Relaxed surfaces of Se4BaSc2 (Cmcm)

Miller indices refer to the conventional cell with roughly a = 4.0 Å, b = 13.2 Å, c = 13.8 Å. A slab's termination, or an adsorbate's site, needn't be the most stable one. Unless it was free, the lattice is the bulk crystal's, which may come from another functional.

A (130) slab (8 Ba, 16 Sc and 32 Se atoms), relaxed in r2SCAN:
56
Lattice="8.9468 0 0 0 13.6839 0 0 0 26.662" pbc="T T F"
Se 2.87 10.263 7.884
Ba 8.659 10.263 7.931
Se 5.98 8.204 8.197
Se 5.98 12.322 8.197
Sc 3.362 7.875 8.867
Sc 3.362 12.651 8.867
Se 0.646 6.961 8.986
Se 0.646 13.564 8.986
Se 7.571 3.421 9.278
Sc 6.925 0.761 9.359
Se 4.304 1.424 9.444
Se 4.304 5.418 9.444
Sc 6.925 6.081 9.359
Ba 1.813 3.421 9.621
Ba 5.873 10.263 10.819
Se 0.06 10.263 11.047
Se 3.277 8.381 11.398
Se 3.277 12.145 11.398
Sc 0.631 7.754 11.583
Sc 0.631 12.771 11.583
Se 6.884 0.019 11.891
Se 6.884 6.823 11.891
Sc 4.167 0.934 12.062
Sc 4.167 5.908 12.062
Se 1.575 1.49 12.389
Se 1.575 5.352 12.389
Ba 7.909 3.421 12.583
Se 4.767 3.421 12.654
Se 6.252 10.263 14.008
Ba 3.109 10.263 14.078
Se 0.496 8.332 14.273
Se 0.496 12.194 14.273
Sc 6.852 7.776 14.6
Sc 6.852 12.75 14.6
Se 4.135 6.861 14.771
Se 4.135 13.665 14.771
Sc 1.441 0.912 15.079
Sc 1.441 5.93 15.079
Se 7.741 1.539 15.264
Se 7.741 5.303 15.264
Se 2.012 3.421 15.615
Ba 5.146 3.421 15.843
Ba 0.258 10.263 17.041
Se 6.714 8.266 17.218
Se 6.714 12.26 17.218
Sc 4.093 7.603 17.303
Sc 4.093 12.923 17.303
Se 3.448 10.263 17.384
Se 1.425 0.119 17.676
Se 1.425 6.722 17.676
Sc 7.656 1.033 17.795
Sc 7.656 5.809 17.795
Se 5.038 1.362 18.465
Se 5.038 5.48 18.465
Ba 2.359 3.421 18.731
Se 8.149 3.421 18.778

A (133) slab (20 Ba, 40 Sc and 80 Se atoms), relaxed in r2SCAN:
140
Lattice="16.3491 0 0 0.7558 17.8775 0 0 0 28.2543" pbc="T T F"
Se 5.312 16.987 7.676
Ba 5.244 13.957 7.87
Se 16.203 0.725 8.022
Se 4.713 7.816 8.016
Ba 4.259 4.769 8.164
Se 0.981 5.384 8.821
Se 1.382 14.407 8.782
Se 14.316 15.835 8.825
Se 6.046 2.338 8.928
Se 6.31 11.162 8.881
Se 14.075 7.06 8.99
Sc 0.524 2.883 9.132
Sc 6.828 8.455 9.241
Sc 7.281 17.579 9.176
Se 8.071 14.788 9.296
Se 8.989 0.53 9.388
Se 9.294 9.418 9.352
Se 7.746 5.848 9.453
Sc 8.461 3.145 9.743
Sc 8.767 12.001 9.651
Sc 14.313 0.248 9.769
Ba 2.993 16.988 9.892
Ba 11.369 15.618 9.997
Se 10.971 3.567 10.149
Ba 11.031 6.698 10.072
Sc 14.505 9.278 10.126
Se 11.248 12.442 10.17
Se 2.673 2.191 10.315
Se 2.993 10.668 10.419
Ba 2.73 7.556 10.548
Se 15.209 11.853 10.495
Se 14.808 3.02 10.631
Sc 2.343 13.065 10.612
Sc 15.64 14.606 10.608
Sc 15.46 5.695 10.846
Se 4.698 14.048 11.152
Sc 5.064 2.488 11.425
Se 4.539 5.113 11.389
Sc 5.38 11.289 11.386
Se 12.204 0.423 11.472
Se 12.51 9.313 11.675
Se 16.399 17.002 11.658
Se 6.489 17.633 11.715
Se 16.029 8.123 11.798
Se 6.176 8.678 11.845
Sc 7.341 14.932 11.876
Sc 7.035 5.925 12.044
Se 7.769 12.257 12.035
Sc 12.984 11.999 12.099
Sc 12.531 3.03 12.16
Se 7.514 3.26 12.161
Ba 9.534 9.588 12.682
Se 13.66 14.635 12.737
Ba 9.213 0.566 12.781
Se 1.04 4.954 12.775
Se 1.304 13.783 12.798
Se 9.717 15.312 12.776
Ba 0.81 1.738 12.93
Se 13.334 5.712 12.916
Se 9.433 6.461 12.905
Ba 1.125 10.534 13.106
Sc 14.359 17.273 13.527
Sc 13.971 8.318 13.735
Se 3.269 16.916 13.661
Sc 3.425 5.281 13.836
Sc 3.792 14.332 13.792
Se 2.935 7.964 13.887
Se 14.089 1.971 14.145
Se 4.221 2.576 14.127
Se 10.701 3.182 14.109
Se 4.598 11.515 14.127
Se 11.105 12.104 14.059
Se 14.441 10.926 14.196
Se 6.262 15.066 14.367
Sc 5.772 17.749 14.418
Sc 5.405 8.697 14.462
Sc 11.575 14.712 14.52
Se 5.928 6.114 14.593
Sc 11.187 5.757 14.727
Ba 8.072 12.495 15.148
Ba 7.631 3.414 15.325
Se 16.113 16.569 15.349
Se 12.212 17.318 15.339
Se 7.401 0.198 15.48
Ba 15.577 4.586 15.474
Se 15.829 7.718 15.478
Se 11.886 8.395 15.517
Se 7.892 9.247 15.456
Ba 16.012 13.441 15.572
Se 0.927 1.893 16.093
Sc 12.259 2.122 16.095
Se 1.428 10.772 16.22
Sc 12.562 11.031 16.156
Sc 2.162 17.105 16.211
Sc 1.856 8.098 16.378
Se 3.021 14.352 16.409
Se 2.708 5.396 16.54
Se 9.517 14.906 16.457
Se 9.147 6.028 16.596
Se 13.036 13.716 16.579
Sc 3.378 2.664 16.83
Se 12.586 4.729 16.782
Se 3.903 0.039 16.865
Sc 3.817 11.741 16.868
Se 4.499 8.982 17.102
Sc 10.085 17.334 17.408
Se 9.982 2.132 17.623
Sc 9.906 8.423 17.646
Sc 6.854 9.965 17.642
Ba 6.467 15.474 17.706
Se 10.337 11.177 17.76
Se 6.204 12.362 17.835
Se 5.768 2.961 17.939
Se 13.819 1.585 18.106
Se 14.298 10.588 18.085
Sc 11.041 13.752 18.129
Ba 14.515 16.331 18.182
Ba 14.177 7.412 18.257
Ba 6.204 6.041 18.363
Sc 16.33 2.007 18.511
Sc 10.477 4.904 18.486
Sc 16.779 11.028 18.604
Se 1.451 17.182 18.802
Se 15.801 4.623 18.867
Se 16.252 13.612 18.902
Se 1.125 8.242 18.958
Sc 2.369 14.575 19.013
Sc 7.917 2.269 19.122
Sc 1.915 5.451 19.078
Se 2.395 2.814 19.326
Se 11.47 15.969 19.264
Se 11.23 7.195 19.43
Se 2.887 11.868 19.374
Se 8.215 17.646 19.434
Se 7.815 8.622 19.472
Ba 4.182 0.383 20.09
Se 8.587 4.428 20.232
Se 4.483 15.214 20.238
Ba 3.953 9.073 20.384
Se 3.885 6.042 20.578

A (001) slab (2 Ba, 4 Sc and 8 Se atoms), relaxed in r2SCAN with the first 5 atoms held:
14
Lattice="4.0515 0 0 2.0258 6.5659 0 0 0 27.5236" pbc="T T F"
Ba 4.052 1.429 12.782
Se 4.052 5.547 12.782
Se 2.026 3.075 14.742
Sc 4.052 4.787 15.303
Se 0 0 16.203
Se 4.052 3.405 7.872
Sc 2.026 1.966 8.745
Se 4.052 0.073 9.447
Sc 4.052 4.865 10.199
Se 2.026 3.199 10.952
Sc 2.026 1.77 17.16
Se 4.052 3.515 17.681
Ba 2.026 5.329 19.356
Se 2.026 1.065 19.625

A (111) slab (12 Ba, 24 Sc and 48 Se atoms), relaxed in r2SCAN:
84
Lattice="13.7426 0 0 1.1944 14.221 0 0 0 26.9757" pbc="T T F"
Se 13.704 0.167 8.25
Se 3.379 5.668 8.279
Se 10.396 5.939 8.303
Se 4.802 12.903 8.343
Se 11.402 12.679 8.464
Se 1.989 10.243 8.767
Se 8.619 10.301 8.815
Ba 1.287 3.192 8.992
Ba 8.533 3.517 9.09
Sc 2.139 7.721 9.178
Sc 8.944 7.802 9.241
Sc 11.581 0.269 9.704
Sc 2.534 12.761 9.686
Se 5.401 2.803 9.86
Sc 4.493 0.346 9.995
Se 6.826 6.551 9.964
Se 13.703 6.685 10.001
Ba 12.613 10.073 10.012
Ba 5.562 10.156 9.991
Se 12.004 2.964 10.061
Sc 9.443 12.473 10.133
Sc 4.48 5.335 10.631
Sc 11.421 5.488 10.765
Se 9.131 0.67 10.985
Se 2.277 0.676 11.135
Se 3.451 7.714 11.345
Se 10.257 7.812 11.403
Se 6.986 13.074 11.638
Se 13.714 13.167 11.759
Se 2.314 4.363 11.985
Se 9.206 4.421 12.043
Se 3.398 11.472 12.144
Se 10.354 11.388 12.286
Sc 1.085 6.77 12.52
Sc 7.908 6.753 12.506
Se 7.211 9.309 12.711
Ba 13.75 2.15 12.848
Ba 6.9 2.174 12.775
Se 14.098 9.316 12.771
Sc 11.379 13.728 13.207
Sc 4.447 13.623 13.376
Se 5.666 5.5 13.491
Se 12.56 5.559 13.484
Sc 1.23 11.657 13.6
Sc 8.041 11.552 13.769
Ba 4.475 8.909 14.128
Se 4.127 1.743 14.204
Ba 11.325 8.885 14.201
Se 11.014 1.75 14.265
Sc 3.397 4.29 14.455
Sc 10.317 4.307 14.47
Se 9.065 13.892 14.69
Se 2.279 13.808 14.832
Se 9.019 6.638 14.933
Se 2.169 6.696 14.991
Se 5.706 12.113 15.217
Se 12.434 12.206 15.337
Se 7.968 3.247 15.573
Se 1.032 3.346 15.631
Se 2.206 10.383 15.84
Se 9.094 10.389 15.991
Sc 6.804 5.571 16.211
Sc 13.745 5.724 16.344
Sc 9.976 12.808 16.842
Se 6.221 8.095 16.914
Ba 12.663 0.903 16.985
Ba 5.612 0.986 16.964
Se 4.522 4.374 16.975
Se 11.399 4.508 17.012
Sc 13.732 10.713 16.98
Se 12.824 8.256 17.116
Sc 6.644 10.79 17.271
Sc 3.143 12.519 17.289
Sc 9.281 3.257 17.734
Sc 2.343 3.338 17.798
Ba 9.692 7.543 17.885
Ba 3.195 7.867 17.984
Se 2.493 0.816 18.208
Se 9.606 0.758 18.16
Se 8.017 12.601 18.512
Se 14.617 12.378 18.633
Se 7.829 5.12 18.673
Se 1.103 5.392 18.697
Se 4.521 10.892 18.726

A (132) slab (8 Ba, 16 Sc and 32 Se atoms), relaxed in r2SCAN:
56
Lattice="8.9468 0 0 -3.4426 14.9202 0 0 0 26.2497" pbc="T T F"
Se 2.131 10.465 7.832
Se 1.48 0.902 8.174
Ba 4.518 0.858 8.508
Sc -0.193 10.812 8.91
Se 7.123 2.456 9.017
Se -0.179 5.53 9.038
Sc 0.817 3.109 9.245
Se 3.503 4.041 9.227
Se 6.087 11.326 9.166
Ba 2.508 7.418 9.258
Sc 6.182 4.909 9.507
Se 5.655 7.44 9.471
Sc 3.42 11.783 9.749
Se 0.842 12.643 10.302
Se -0.141 9.023 10.693
Se 3.928 14.149 10.862
Ba -1.883 14.2 10.938
Sc 6.12 9.403 11.114
Sc 6.911 1.774 11.594
Se 4.287 1.144 11.682
Se 3.406 10.142 11.779
Se 0.675 2.759 11.88
Sc 3.431 3.699 11.911
Se 6.054 4.31 12.039
Ba -0.283 6.206 12.322
Se 2.829 6.251 12.261
Sc 0.661 10.95 12.476
Se -1.907 11.306 12.889
Se 6.041 7.868 13.36
Sc 3.472 8.224 13.774
Ba 4.416 12.968 13.927
Se 1.304 12.924 13.989
Se -1.921 14.864 14.211
Sc 4.144 0.555 14.339
Se 6.901 1.495 14.37
Se 0.727 9.033 14.471
Se 3.289 3.11 14.568
Sc 0.665 2.481 14.656
Sc -1.987 9.772 15.135
Ba 6.016 4.975 15.311
Se 0.205 5.025 15.388
Se 4.274 10.152 15.557
Se 3.291 6.531 15.948
Sc 0.713 7.392 16.501
Sc -2.049 14.266 16.743
Se -1.522 11.735 16.779
Se 4.073 0.213 17.022
Sc 6.759 1.146 17.004
Ba 1.625 11.757 16.991
Se 6.993 7.849 17.084
Se 0.452 1.798 17.232
Se 4.312 13.645 17.212
Sc 4.327 8.363 17.339
Ba 3.058 3.396 17.741
Se 6.096 3.352 18.075
Se 2.002 8.71 18.418

A (131) slab (8 Ba, 16 Sc and 32 Se atoms), relaxed in r2SCAN with the first 17 atoms held:
56
Lattice="8.9468 0 0 2.7521 14.0032 0 0 0 27.1462" pbc="T T F"
Se 8.757 10.81 11.638
Sc 6.124 11.289 12.074
Se 3.443 12.109 12.537
Sc 9.708 12.929 12.999
Se 7.075 13.409 13.435
Se 6.005 6.347 13.711
Ba 8.588 8.341 13.767
Sc 3.372 5.73 13.909
Se 2.814 8.304 13.939
Se 7.514 1.28 14.039
Se 9.637 4.792 13.989
Sc 6.956 3.854 14.07
Ba 1.74 1.243 14.212
Se 4.323 3.237 14.268
Se 6.005 10.178 14.544
Sc 3.372 10.658 14.979
Se 9.637 11.478 15.442
Se 2.574 7.63 7.8
Se 8.375 9.68 7.841
Se 4.257 2.893 7.975
Ba 5.227 9.638 7.954
Ba 7.298 2.86 8.304
Se 6.233 6.252 8.303
Sc 8.929 7.141 8.337
Se 0.917 4.622 8.402
Sc 3.575 5.274 8.505
Se 2.526 11.591 8.602
Sc 8.855 11.8 9.28
Se 6.108 12.618 9.696
Sc 3.503 13.347 10.24
Se 7.046 0.064 10.407
Ba 2.46 9.037 10.798
Se 8.833 7.02 10.917
Se 1.27 1.855 10.953
Sc 6.175 6.388 10.994
Se 5.595 8.949 11.011
Ba 4.431 1.853 11.055
Sc 9.712 4.455 11.073
Se 3.443 5.399 11.157
Se 7.093 3.866 11.323
Sc 6.95 12.352 15.967
Se 4.263 12.846 16.319
Sc 9.615 5.043 16.605
Se 3.258 5.722 16.632
Sc 4.174 3.209 16.801
Se 6.944 4.142 16.786
Ba 5.841 7.605 16.79
Se 4.658 0.661 17.135
Se 8.99 7.639 17.122
Ba 7.802 0.718 17.291
Se 1.574 2.702 17.289
Se 3.216 9.347 17.319
Sc 9.608 10.188 17.749
Se 6.916 10.795 18.207
Sc 4.236 11.373 18.39
Se 10.852 11.971 19.298

A (110) slab (6 Ba, 12 Sc and 24 Se atoms), relaxed in r2SCAN with the first 14 atoms held:
42
Lattice="6.8713 0 0 0 13.6839 0 0 0 26.8136" pbc="T T F"
Se 6.053 10.263 11.771
Sc 6.78 7.742 11.996
Sc 6.78 12.784 11.996
Se 1.147 1.461 12.378
Se 1.147 5.381 12.378
Ba 3.117 10.263 12.985
Se 4.482 0 13.407
Se 4.482 6.842 13.407
Ba 5.848 3.421 13.828
Se 0.947 8.303 14.436
Se 0.947 12.223 14.436
Sc 2.185 0.9 14.818
Sc 2.185 5.942 14.818
Se 2.912 3.421 15.042
Se 0.815 10.263 7.562
Se 2.299 1.171 8.36
Se 2.299 5.671 8.36
Sc 0.963 7.802 8.58
Sc 0.963 12.724 8.58
Ba 4.527 10.263 8.99
Se 5.629 7.05 9.629
Se 5.629 13.476 9.629
Ba 0.367 3.421 9.697
Se 2.235 8.4 10.669
Se 2.235 12.126 10.669
Sc 3.34 0.9 10.84
Sc 3.34 5.942 10.84
Se 4.196 3.421 10.909
Se 4.769 10.263 15.904
Sc 5.625 7.741 15.974
Sc 5.625 12.784 15.974
Se 6.73 1.558 16.145
Se 6.73 5.284 16.145
Ba 1.727 10.263 17.117
Se 3.336 0.208 17.185
Se 3.336 6.634 17.185
Ba 4.437 3.421 17.823
Sc 1.13 0.96 18.233
Sc 1.13 5.882 18.233
Se 6.666 8.013 18.454
Se 6.666 12.513 18.454
Se 1.279 3.421 19.251

A (112) slab (8 Ba, 16 Sc and 32 Se atoms), relaxed in r2SCAN with the first 22 atoms held:
56
Lattice="6.8713 0 0 2.3889 15.7226 0 0 0 29.3045" pbc="T T F"
Sc 1.103 5.526 12.182
Se 4.106 0.265 12.706
Se 3.536 13.688 12.791
Se 5.677 4.048 12.968
Se 6.871 11.909 12.968
Se 3.336 10.131 13.144
Se 7.248 7.831 13.229
Sc 3.38 2.57 13.753
Ba 4.311 7.233 14.286
Se 2.141 4.813 14.583
Sc 4.574 11.998 14.639
Se 1.147 1.377 14.722
Sc 7.974 9.915 14.666
Ba 8.237 14.679 15.019
Sc 6.78 3.62 15.552
Se 5.301 14.082 16.076
Se 2.341 11.781 16.161
Se 4.482 2.142 16.337
Se 5.677 10.003 16.337
Se 2.141 8.225 16.513
Se 6.053 5.924 16.598
Sc 2.185 0.664 17.122
Se 3.543 5.604 7.942
Ba 1.63 3.067 8.157
Se 5.488 2.494 9.007
Se 4.448 15.666 9.105
Sc 2.106 7.313 9.216
Se 1.667 9.773 9.514
Se 4.446 11.957 9.65
Se 6.871 5.98 9.763
Se 7.899 14.034 9.941
Sc 4.225 0.553 10.059
Sc 4.587 4.691 10.237
Ba 5.617 9.262 10.776
Sc 2.344 11.858 11.152
Sc 5.628 13.493 11.23
Se 2.463 3.298 11.256
Se 3.384 6.79 11.349
Ba 0.407 0.87 11.637
Ba 2.881 5.32 17.668
Se 0.825 2.891 18.049
Se 9.165 15.122 17.955
Sc 6.92 8.42 18.075
Sc 3.333 10.055 18.152
Ba 6.931 12.65 18.528
Sc 5.572 1.498 19.067
Sc 5.935 5.636 19.246
Se 4.649 7.878 19.363
Se 3.288 0.21 19.542
Se 8.102 9.955 19.655
Se 4.009 12.139 19.79
Sc 3.571 14.6 20.089
Se 1.229 6.247 20.2
Se 4.671 3.696 20.297
Ba 1.658 3.123 21.147
Se 6.616 0.586 21.362
